Relaxed point defects in Cl2S2Hg3 (I213)

Each is one defect in a periodic cell, named by the atoms that it adds and removes. Nearby atoms may have rearranged, and its site needn't be the most stable one. Unless it was free, the lattice is the bulk crystal's, which may come from another functional.

P in place of one S atom (Cl16Hg24PS15, charge +1), relaxed in r2SCAN:
56
Lattice="-9.0505 -9.0505 0 -9.0505 0 -9.0505 0 -9.0505 -9.0505" pbc="T T T"
Cl -17.799 -17.798 -17.789
P -16.582 -16.582 -16.588
S -11.34 -11.227 -15.992
Hg -11.747 -13.614 -15.783
Hg -9.238 -6.664 -15.097
Cl -9.184 -13.548 -13.636
Hg -15.751 -11.748 -13.616
Hg -11.329 -10.816 -13.586
Cl -13.634 -9.19 -13.552
Cl -9.014 -9.091 -13.619
Cl -4.607 -9.123 -13.573
Cl -13.531 -13.536 -13.544
Hg -13.607 -15.769 -11.746
S -6.957 -6.642 -11.471
S -11.084 -6.89 -11.425
S -11.221 -15.973 -11.348
Hg -10.812 -13.565 -11.33
Hg -7.288 -9.042 -11.306
S -15.975 -11.349 -11.231
S -11.17 -11.167 -11.19
Hg -10.82 -4.481 -11.227
S -6.883 -11.427 -11.09
Hg -13.566 -11.316 -10.815
Hg -4.474 -11.225 -10.817
Hg -6.679 -15.102 -9.264
Cl -13.543 -13.626 -9.192
Cl -4.644 -8.943 -9.156
Cl -13.609 -9.024 -9.098
Hg -6.842 -6.313 -9.062
Cl -13.579 -4.609 -9.105
Cl -9.102 -13.622 -9.019
Cl -8.952 -8.961 -8.959
Hg -11.291 -7.295 -9.041
Hg -2.49 -7.012 -8.956
Cl -9.148 -4.649 -8.947
Hg -9.035 -11.308 -7.282
S -6.635 -11.458 -6.966
Hg -8.947 -2.496 -7.022
S -11.418 -11.092 -6.885
Hg -6.316 -9.048 -6.846
S -6.575 -2.685 -6.792
Hg -15.094 -9.243 -6.673
S -6.655 -6.653 -6.667
Hg -2.816 -4.402 -6.75
S -11.46 -6.964 -6.644
S -2.683 -6.794 -6.583
Hg -9.05 -6.834 -6.315
Cl -9.111 -13.571 -4.607
Cl -8.957 -9.136 -4.64
Hg -11.228 -10.822 -4.478
Hg -6.745 -2.816 -4.401
Cl -4.28 -4.286 -4.28
Hg -4.393 -6.758 -2.814
S -6.786 -6.584 -2.7
Hg -7.025 -8.958 -2.508
S -2.063 -2.07 -2.068

P in place of one S atom (Cl16Hg24PS15, charge +3), relaxed in r2SCAN:
56
Lattice="-9.0505 -9.0505 0 -9.0505 0 -9.0505 0 -9.0505 -9.0505" pbc="T T T"
Cl -8.871 -8.819 -17.378
S -11.361 -11.381 -16.046
Hg -11.808 -13.756 -15.794
P -7.894 -8.138 -15.683
Cl -8.78 -9.181 -14.116
Hg -11.505 -11.024 -13.662
Cl -9.158 -13.577 -13.61
Cl -13.574 -9.193 -13.564
Cl -4.726 -9.119 -13.603
Cl -13.515 -13.502 -13.499
Hg -15.741 -11.627 -13.539
Hg -13.607 -15.836 -11.805
S -11.008 -6.885 -11.466
S -6.953 -6.742 -11.481
S -11.215 -15.995 -11.363
Hg -10.943 -13.592 -11.425
S -11.15 -11.185 -11.264
Hg -10.775 -4.466 -11.275
S -6.815 -11.526 -11.087
S -15.962 -11.293 -11.131
Hg -7.1 -9.115 -11.074
Hg -13.544 -11.266 -10.816
Hg -4.4 -11.348 -10.707
Hg -6.99 -14.386 -9.956
Cl -13.559 -13.576 -9.262
Cl -4.657 -8.977 -9.17
Cl -13.737 -8.812 -9.13
Hg -11.167 -7.233 -9.078
Hg -6.798 -6.279 -9.077
Cl -8.922 -8.985 -8.986
Hg -2.533 -6.981 -8.978
Cl -13.724 -4.733 -9.034
Cl -9.125 -4.728 -9.011
Cl -8.997 -13.785 -8.705
Hg -9.07 -11.082 -7.098
Hg -8.963 -2.765 -7.066
Hg -14.746 -9.542 -6.961
S -6.677 -11.377 -6.892
S -11.48 -10.939 -6.854
Hg -6.266 -8.981 -6.818
Hg -2.945 -4.243 -6.82
S -6.567 -2.869 -6.811
S -11.414 -7.077 -6.679
S -6.618 -6.594 -6.676
S -2.709 -6.635 -6.628
Hg -9.008 -6.845 -6.294
Hg -0.211 -6.173 -6.14
Cl -9.086 -13.313 -4.578
Cl -8.977 -9.1 -4.582
Hg -11.324 -10.724 -4.421
Hg -6.658 -2.861 -4.414
Cl -4.201 -4.26 -4.238
S -6.714 -6.616 -2.953
Hg -4.308 -6.794 -2.875
Hg -7.04 -8.925 -2.437
S -2.024 -2.063 -2.029

P in place of one S atom (Cl16Hg24PS15, charge +2, atomic moments summing to 0.7 μB), relaxed in r2SCAN:
56
Lattice="-9.0505 -9.0505 0 -9.0505 0 -9.0505 0 -9.0505 -9.0505" pbc="T T T"
Cl -17.855 -17.841 -17.821
P -16.659 -16.684 -16.616
S -11.352 -11.239 -15.972
Hg -11.706 -13.632 -15.737
Hg -9.309 -6.709 -15.043
Cl -8.925 -9.041 -13.741
Cl -9.143 -13.555 -13.624
Hg -15.719 -11.736 -13.627
Hg -11.354 -10.811 -13.574
Cl -4.637 -9.091 -13.641
Cl -13.454 -13.464 -13.489
Cl -13.636 -9.159 -13.52
Hg -13.617 -15.736 -11.751
S -6.962 -6.628 -11.457
S -11.225 -15.944 -11.387
Hg -10.812 -13.538 -11.376
S -11.106 -6.892 -11.424
Hg -7.212 -9.024 -11.256
Hg -10.827 -4.49 -11.265
S -15.939 -11.415 -11.232
S -11.128 -11.135 -11.184
S -6.877 -11.417 -11.119
Hg -13.528 -11.333 -10.806
Hg -4.473 -11.249 -10.847
Hg -6.816 -14.92 -9.201
Cl -13.528 -13.615 -9.187
Cl -4.648 -8.945 -9.189
Cl -13.611 -9 -9.11
Cl -9.094 -13.62 -8.982
Hg -11.238 -7.253 -9.031
Hg -2.525 -6.997 -9.006
Hg -6.849 -6.28 -9.046
Cl -13.677 -4.642 -9.035
Cl -8.927 -8.94 -8.945
Cl -9.179 -4.661 -8.949
Hg -9.031 -11.229 -7.212
S -6.633 -11.435 -6.968
Hg -8.963 -2.526 -7.021
S -11.426 -11.094 -6.886
Hg -6.283 -9.028 -6.862
Hg -15.014 -9.29 -6.782
S -6.588 -2.711 -6.828
S -6.633 -6.639 -6.655
Hg -2.825 -4.404 -6.748
S -11.433 -6.976 -6.634
S -2.709 -6.806 -6.632
Hg -9.024 -6.853 -6.297
Cl -9.071 -13.621 -4.648
Cl -8.936 -9.165 -4.631
Hg -11.263 -10.82 -4.483
Hg -6.734 -2.799 -4.433
Cl -4.303 -4.337 -4.275
Hg -4.43 -6.77 -2.752
S -6.832 -6.659 -2.577
Hg -7.026 -9.036 -2.494
S -2.068 -2.084 -2.082
